Relaxed surfaces of BeGa2O4 (R-3)

Miller indices refer to the conventional cell with roughly a = 13.4 Å, c = 8.9 Å. A slab's termination, or an adsorbate's site, needn't be the most stable one. Unless it was free, the lattice is the bulk crystal's, which may come from another functional.

A (11-20) slab (12 Be, 24 Ga and 48 O atoms), relaxed in r2SCAN:
84
Lattice="8.3151 0 0 3.208 8.3506 0 0 0 26.185" pbc="T T F"
O 2.161 1.633 7.316
O 7.009 6.483 7.404
O 4.069 7.096 7.442
O 6.206 3.609 7.517
O 3.211 4.594 7.485
Be 2.887 6.111 7.52
O 4.696 1 7.735
O 9.801 6.671 7.808
Ga 0.868 0.503 7.862
Ga 2.054 3.31 7.995
O 7.584 1.234 8.107
Ga 6.089 0.089 8.248
Ga 8.311 5.603 8.218
Be 3.367 1.123 8.349
Be 7.259 2.864 8.337
O 8.677 3.791 8.256
Ga 4.742 3.802 8.436
Ga 5.593 6.571 8.434
O 2.397 0.007 9.246
O 3.419 2.694 9.359
O 4.916 5.311 9.596
O 6.742 2.948 9.948
O 8.03 5.842 10.069
O 9.136 8.321 10.117
Ga 7.293 4.4 10.931
Ga 6.3 1.519 11.007
Be 8.473 7.129 10.956
Ga 5.563 8.267 11.134
Be 4.529 5.478 11.195
Ga 3.407 2.776 11.273
O 4.24 7.056 11.503
O 2.034 1.634 11.742
O 3.214 4.545 11.697
O 7.154 7.671 11.8
O 7.769 1.14 12.038
O 8.657 3.718 12.026
O 5.873 4.957 11.96
O 4.906 2.085 12.068
O 9.6 6.702 12.091
Ga 11.112 7.706 12.431
Be 8.952 2.156 12.471
Ga 9.909 4.955 12.559
Ga 7.376 7.571 13.626
Be 5.125 2.019 13.714
Ga 6.172 4.82 13.754
O 0.855 2.09 14.117
O 6.308 3.035 14.147
O 7.685 5.823 14.094
O 5.42 0.457 14.159
O 3.097 7.569 14.225
O 3.727 2.542 14.443
O 10.131 4.855 14.385
O 5.755 7.981 14.488
O 4.73 5.47 14.682
Ga 2.355 1.4 14.913
Be 4.44 7.048 14.99
Ga 3.406 4.259 15.051
Ga 7.776 2.656 15.178
Be 8.811 5.397 15.229
Ga 9.992 8.125 15.254
O 8.149 4.205 16.068
O 9.255 6.684 16.116
O 7.335 1.228 16.237
O 4.053 7.215 16.589
O 2.342 1.481 16.826
O 3.364 4.168 16.939
Ga 1.019 0.374 17.749
Be 6.817 1.311 17.848
Be 2.395 3.052 17.836
Ga 3.376 5.955 17.751
O 5.4 0.384 17.929
Ga 7.988 4.087 17.937
Ga 8.974 6.923 17.967
O 6.493 2.941 18.078
Ga 3.707 0.866 18.19
Ga 4.893 3.672 18.323
O 7.483 5.855 18.377
O 9.381 3.176 18.45
O 7.871 0.566 18.668
O 4.9 5.43 18.743
Be 6.082 6.415 18.665
O 5.758 7.932 18.7
O 10.275 6.043 18.781
O 3.6 2.542 18.869

A (0001) slab (24 Be, 48 Ga and 96 O atoms), relaxed in r2SCAN:
168
Lattice="13.4443 0 0 6.7222 11.6431 0 0 0 24.641" pbc="T T F"
O 13.631 2.485 7.065
O 15.624 4.607 7.051
O 9.622 7.452 7.051
O 8.781 10.239 7.065
O 17.921 10.562 7.065
O 15.087 11.227 7.051
O 12.348 6.373 7.209
O 15.195 7.507 7.209
O 12.79 9.406 7.209
O 9.147 1.962 7.333
O 3.848 2.741 7.333
Ga 14.262 5.941 7.334
O 7.172 6.941 7.333
Ga 11.458 7.964 7.334
Ga 14.613 9.381 7.334
Be 7.874 1.024 7.406
Be 3.672 4.312 7.406
Be 8.62 6.307 7.406
Ga 10.154 0.291 7.525
Ga 1.897 2.704 7.525
Ga 8.116 8.648 7.525
O 6.796 1.517 8.396
O 11.328 3.951 8.362
O 4.638 4.999 8.396
O 8.733 5.127 8.396
O 17.803 7.834 8.362
O 11.202 11.501 8.362
Ga 4.899 1.627 8.456
Ga 12.506 2.479 8.465
Ga 9.586 3.429 8.456
Ga 5.682 6.587 8.456
Ga 18.489 9.591 8.465
Ga 9.338 11.216 8.465
Be 12.018 5.424 8.59
Be 16.183 7.696 8.59
Be 12.133 10.167 8.59
O 11.24 1.139 8.833
O 2.089 1.34 8.833
O 13.572 5.126 8.849
O 11.098 8.97 8.849
O 6.838 9.164 8.833
O 15.664 9.191 8.849
O 11.381 6.296 9.939
O 15.745 6.708 9.939
O 13.206 10.282 9.939
O 9.051 0.195 9.953
Ga 7.766 1.558 10.026
O 2.365 3.707 9.953
Ga 4.188 4.139 10.026
Ga 8.212 5.947 10.026
O 8.75 7.741 9.953
Be 10.764 0.295 10.141
Be 1.596 2.174 10.141
O 4.9 2.449 10.126
O 13.425 2.521 10.104
O 8.873 3.019 10.126
O 6.393 6.175 10.126
Be 7.807 9.174 10.141
O 8.915 10.399 10.104
O 17.993 10.366 10.104
Ga 14.714 5.158 10.233
Ga 10.554 7.964 10.233
Ga 15.064 10.164 10.233
O 4.509 0.127 11.525
O 11.204 0.953 11.514
O 1.945 1.464 11.514
Be 5.185 1.626 11.508
Ga 12.271 2.437 11.522
Be 9.444 3.677 11.508
O 11.08 3.842 11.525
Ga 11.861 5.504 11.54
Be 5.538 6.34 11.508
Ga 16.192 7.52 11.54
O 4.577 7.675 11.525
O 7.017 9.226 11.514
Ga 18.643 9.408 11.522
Ga 12.28 10.263 11.54
Ga 9.419 11.441 11.522
O 6.82 1.369 11.584
O 4.497 5.052 11.584
O 8.849 5.222 11.584
O 13.706 5.306 11.767
O 11.186 8.763 11.767
O 15.44 9.217 11.767
O 4.726 2.426 12.874
O 8.98 2.88 12.874
O 6.46 6.337 12.874
Ga 10.747 0.202 13.119
Ga 7.886 1.38 13.101
Ga 1.523 2.235 13.119
O 13.149 2.417 13.127
O 15.589 3.968 13.116
Ga 3.974 4.123 13.101
Be 14.629 5.303 13.133
Ga 8.306 6.14 13.101
O 11.318 6.421 13.057
O 15.669 6.591 13.057
O 9.086 7.802 13.116
Be 10.723 7.966 13.133
Ga 7.896 9.206 13.119
Be 14.982 10.017 13.133
O 18.221 10.179 13.127
O 13.346 10.275 13.057
O 8.963 10.69 13.127
O 15.657 11.516 13.116
Ga 5.102 1.479 14.408
Ga 9.612 3.679 14.408
Ga 5.452 6.485 14.408
O 11.252 1.244 14.537
O 2.173 1.277 14.537
Be 12.359 2.469 14.5
O 13.773 5.468 14.515
O 11.293 8.624 14.515
O 6.741 9.122 14.537
O 15.267 9.194 14.515
Be 18.571 9.469 14.5
Be 9.403 11.348 14.5
Ga 11.954 5.696 14.615
Ga 15.978 7.504 14.615
Ga 12.401 10.086 14.615
O 6.96 1.361 14.702
O 11.417 3.902 14.688
O 4.421 4.935 14.702
O 8.785 5.347 14.702
O 17.801 7.936 14.688
O 11.115 11.448 14.688
O 4.503 2.453 15.792
O 13.329 2.479 15.808
O 9.069 2.673 15.792
O 6.595 6.517 15.792
O 18.077 10.304 15.808
O 8.927 10.504 15.808
Be 8.034 1.476 16.051
Be 3.984 3.947 16.051
Be 8.149 6.219 16.051
Ga 10.828 0.427 16.176
Ga 1.678 2.052 16.176
Ga 14.485 5.056 16.185
O 11.434 6.516 16.245
O 15.528 6.644 16.245
Ga 10.581 8.214 16.185
Ga 7.66 9.164 16.176
Ga 15.267 10.016 16.185
O 13.371 10.126 16.245
O 8.964 0.142 16.279
O 2.363 3.809 16.279
O 8.839 7.692 16.279
Ga 12.051 2.995 17.116
Ga 18.27 8.939 17.116
Ga 10.013 11.353 17.116
Be 11.546 5.336 17.235
Be 16.494 7.331 17.235
Be 12.293 10.619 17.235
Ga 5.554 2.262 17.307
Ga 8.709 3.679 17.307
O 12.994 4.703 17.308
Ga 5.904 5.703 17.307
O 16.319 8.902 17.308
O 11.02 9.681 17.308
O 7.377 2.237 17.432
O 4.971 4.136 17.432
O 7.819 5.27 17.432
O 5.08 0.416 17.59
O 2.245 1.081 17.576
O 11.385 1.404 17.576
O 10.544 4.191 17.59
O 4.542 7.036 17.59
O 6.536 9.158 17.576

A (01-12) slab (18 Be, 36 Ga and 72 O atoms), relaxed in r2SCAN:
126
Lattice="8.3151 0 0 0 13.4443 0 0 0 26.6073" pbc="T T F"
O 7.342 10.455 6.814
Be 8.123 9.293 7.263
O 6.84 0.143 7.487
O 7.544 7.86 7.673
O 6.489 4.22 7.803
Ga 6.922 11.852 7.751
O 1.262 9.145 7.912
O 1.142 5.448 7.963
O 0.534 2.515 8.174
Ga 1.025 7.317 8.194
O 1.437 0.312 8.33
Be 1.888 1.737 8.251
O 4.216 4.751 8.288
Be 5.641 5.382 8.328
Ga 8.181 4.155 8.471
Ga 4.991 3.061 8.601
O 3.399 11.272 8.732
Ga 7.728 1.06 8.758
O 3.307 2.19 8.84
Ga 2.684 5.314 9.082
O 2.669 7.134 9.167
Ga 6.555 8.149 9.245
Ga 2.16 12.43 9.302
O 6.192 6.338 9.393
O 6.407 11.395 9.477
O 6.184 2.185 9.63
O 4.917 8.843 9.627
Ga 1.157 9.642 9.712
O 0.675 11.376 9.746
Ga 4.698 10.712 9.806
Be 3.592 7.977 10.218
O 0.006 4.502 10.303
O 7.848 0.153 10.382
O 8.029 8.529 10.367
Be 7.628 11.977 10.431
Ga 3.016 1.609 10.633
O 2.6 4.59 10.758
O 2.565 9.111 10.775
Ga 6.896 5.478 10.869
O 2.844 13.243 10.865
O 1.401 2.359 11.141
Be 5.827 2.66 11.187
O 5.519 4.315 11.16
Be 1.18 3.968 11.294
O 4.13 6.977 11.537
O 4.485 11.149 11.615
Ga 0.074 1.231 11.742
O 4.381 2.115 11.735
Ga 3.999 5.126 11.825
Be 7.736 8.238 11.984
O 7.473 11.532 11.971
Be 3.342 12.26 12.076
O 6.988 2.314 12.227
O 7.424 6.612 12.201
O 6.301 8.907 12.451
Ga 2.292 9.537 12.533
Ga 5.965 10.717 12.6
O 2.065 11.344 12.593
O 0.933 4.45 12.881
Ga 4.872 7.869 12.966
O 0.678 8.685 12.986
Ga 0.455 11.983 13.174
O 0.568 0.355 13.271
O 3.949 13.089 13.336
Ga 4.062 1.462 13.434
O 3.838 4.759 13.622
Ga 7.959 5.575 13.642
O 3.584 8.994 13.727
O 2.452 2.101 14.015
Ga 6.867 2.727 14.008
Ga 2.224 3.908 14.075
O 6.531 4.537 14.157
O 5.408 6.833 14.407
O 5.844 11.13 14.381
Be 1.174 1.184 14.531
O 5.359 1.912 14.636
Be 5.096 5.206 14.623
Ga 0.518 8.318 14.783
O 0.136 11.33 14.872
Ga 4.443 12.213 14.866
O 0.032 2.295 14.993
O 0.387 6.467 15.07
Be 3.337 9.477 15.313
O 7.313 9.13 15.448
Be 7.005 10.785 15.421
O 3.116 11.086 15.466
O 1.673 0.202 15.743
Ga 5.936 7.967 15.738
O 1.952 4.334 15.832
O 1.917 8.855 15.849
Ga 1.501 11.835 15.974
Be 5.203 1.467 16.176
O 4.803 4.916 16.24
O 4.984 13.291 16.225
O 4.51 8.943 16.305
Be 0.924 5.467 16.39
Ga 8.133 2.733 16.801
O 3.842 2.069 16.861
Ga 3.359 3.803 16.895
O 7.914 4.601 16.98
O 6.648 11.259 16.977
O 6.425 2.049 17.13
O 6.64 7.106 17.214
Ga 2.357 1.014 17.305
Ga 6.277 5.295 17.362
O 1.848 6.311 17.44
Ga 1.833 8.13 17.525
O 1.209 11.254 17.768
Ga 5.103 12.384 17.849
O 1.118 2.172 17.876
Ga 7.841 10.384 18.006
Ga 4.651 9.289 18.136
Be 7.191 8.062 18.279
O 0.301 8.693 18.319
O 3.079 13.132 18.277
Ga 3.492 6.128 18.413
O 3.983 10.93 18.433
Be 2.629 11.707 18.356
O 3.374 7.996 18.644
O 3.255 4.3 18.695
O 6.343 9.224 18.804
Ga 5.909 1.593 18.857
O 5.288 5.584 18.935
O 5.992 13.301 19.12
Be 4.708 4.151 19.344
O 5.489 2.989 19.793

A (13-41) slab (24 Be, 48 Ga and 96 O atoms), relaxed in r2SCAN with the first 70 atoms held:
168
Lattice="9.7886 0 0 3.7826 15.6992 0 0 0 27.3552" pbc="T T F"
Ga 7.839 0.667 11.332
O 7.878 12.99 11.273
Ga 5.198 6.838 11.531
O 9.227 8.147 11.462
Ga 6.227 9.758 11.465
O 2.146 2.007 11.596
O 5.035 2.557 11.598
O 3.64 7.802 11.63
Ga 3.401 3.383 11.783
Be 2.309 0.368 11.861
O 6.571 8.003 11.875
O 8.948 1.942 12.037
O 4.636 12.645 12.016
Ga 10.381 9.445 12.052
O 11.185 6.039 12.281
O 9.491 11.036 12.302
Ga 3.746 14.235 12.265
O 7.556 15.677 12.442
Ga 6.944 4.599 12.534
Be 8.035 7.614 12.457
O 6.704 0.179 12.688
O 5.31 5.424 12.72
O 8.198 5.975 12.722
Ga 5.147 1.143 12.787
Ga 7.9 13.923 12.852
O 4.9 15.533 12.856
Ga 2.505 7.314 12.985
O 6.249 10.69 13.045
Be 5.483 12.09 13.342
Ga 9.836 5.446 13.374
O 3.254 4.031 13.493
O 11.315 8.798 13.5
Be 8.818 2.545 13.558
O 12.241 13.987 13.596
O 10.054 3.642 13.665
O 9.524 13.628 13.691
O 7.336 3.283 13.759
Be 10.759 14.725 13.797
O 8.262 8.472 13.855
O 6.534 13.239 13.862
Be 4.305 5.18 14.014
Ga 9.741 11.824 13.981
O 3.54 6.58 14.31
Ga 7.283 9.956 14.37
O 4.888 1.737 14.5
Ga 1.888 3.347 14.503
Ga 0.859 0.427 14.568
O 11.379 11.295 14.633
O 4.479 11.846 14.635
O 9.091 1.392 14.667
Ga 12.633 12.671 14.821
O 2.233 1.593 14.913
Be 11.542 9.656 14.898
Ga 6.043 3.035 15.09
O 10.086 6.234 15.053
O 8.392 11.231 15.074
O 5.153 4.625 15.339
Ga 9.196 7.825 15.303
O 10.629 15.328 15.319
Be 3.697 1.203 15.495
O 3.217 9.267 15.48
Ga 6.388 13.887 15.572
O 6.148 9.468 15.725
Ga 4.591 10.432 15.824
O 4.754 14.713 15.757
O 7.643 15.263 15.76
Ga 3.562 7.512 15.89
O 10.35 9.123 15.893
Ga 7.956 0.904 16.023
O 1.91 4.28 16.082
O 11.349 8.253 7.024
Be 10.552 9.384 7.534
O 5.395 10.709 7.55
O 3.486 5.741 7.737
O 10.757 10.95 7.723
O 7.885 11.51 7.78
Be 6.327 11.791 7.982
Ga 2.442 7.138 8.075
O 3.764 14.442 8.137
Ga 9.484 12.432 8.204
O 10.892 13.805 8.182
Ga 4.944 9.32 8.492
Be 12.452 13.52 8.49
O 9.393 8.953 8.579
O 6.59 8.462 8.726
Ga 7.848 9.888 8.743
O 8.431 14.246 8.737
O 5.192 3.374 9.028
O 3.501 8.44 9.021
Ga 9.985 15.154 9.009
Ga 4.279 4.888 9.082
Be 6.719 6.997 9.223
O 5.91 12.657 9.204
O 9.872 1.607 9.381
O 8.168 6.372 9.357
O 12.729 12.24 9.43
Ga 4.243 15.559 9.399
Ga 11.351 11.027 9.502
O 11.138 6.625 9.608
Ga 9.607 7.561 9.738
O 5.54 6.235 9.836
O 6.611 0.928 9.929
Ga 7.032 13.933 9.918
O 9.797 11.893 9.955
Ga 8.472 4.75 10.064
Be 5.871 2.831 10.227
Ga 4.548 12.002 10.256
O 5.845 15.241 10.418
Be 3.298 8.913 10.522
O 4.693 10.109 10.47
O 7.597 10.471 10.476
O 10.13 4.322 10.568
O 3.057 4.738 10.585
Be 1.626 5.468 10.705
O 11.689 9.689 10.725
O 7.156 3.827 10.833
O 12.69 14.942 10.805
Ga 10.31 2.47 10.884
Be 8.667 11.616 11.02
Be 10.91 5.654 16.335
O 6.887 2.328 16.55
O 12.421 13.443 16.523
Ga 9.267 14.8 16.471
O 7.888 7.581 16.63
Be 8.163 11.802 16.65
Be 6.491 8.357 16.834
O 6.732 12.532 16.77
O 9.447 12.948 16.788
O 3.944 2.029 16.937
O 2.191 6.799 16.88
O 5.095 7.161 16.885
Ga 5.241 5.268 17.099
Be 3.918 14.439 17.128
Ga 11.105 12.52 17.291
O 9.183 0.643 17.426
Ga 2.757 3.336 17.437
O 9.78 5.377 17.401
O 4.248 11.035 17.519
Ga 9.97 9.709 17.617
O 8.439 10.645 17.747
O 6.848 5.03 17.925
Ga 8.226 6.243 17.854
Ga 5.546 1.711 17.956
O 11.409 10.898 17.998
O 9.705 15.663 17.974
Be 3.069 10.273 18.132
O 3.879 4.613 18.151
Ga 9.592 2.116 18.346
O 6.287 8.83 18.334
Ga 5.51 12.382 18.274
O 4.596 13.896 18.328
O 1.358 3.024 18.618
Ga 1.94 7.382 18.612
O 3.198 8.808 18.629
O 10.185 8.317 18.776
Be 7.125 3.75 18.865
Ga 4.845 7.95 18.863
O 6.024 2.828 19.218
O 8.686 3.465 19.173
Ga 10.093 4.838 19.151
Ga 7.346 10.132 19.28
Be 3.462 5.479 19.373
O 1.903 5.76 19.576
O 8.82 6.32 19.632
O 6.303 11.529 19.618
O 4.393 6.561 19.805
Be 9.025 7.886 19.821
O 8.228 9.017 20.332
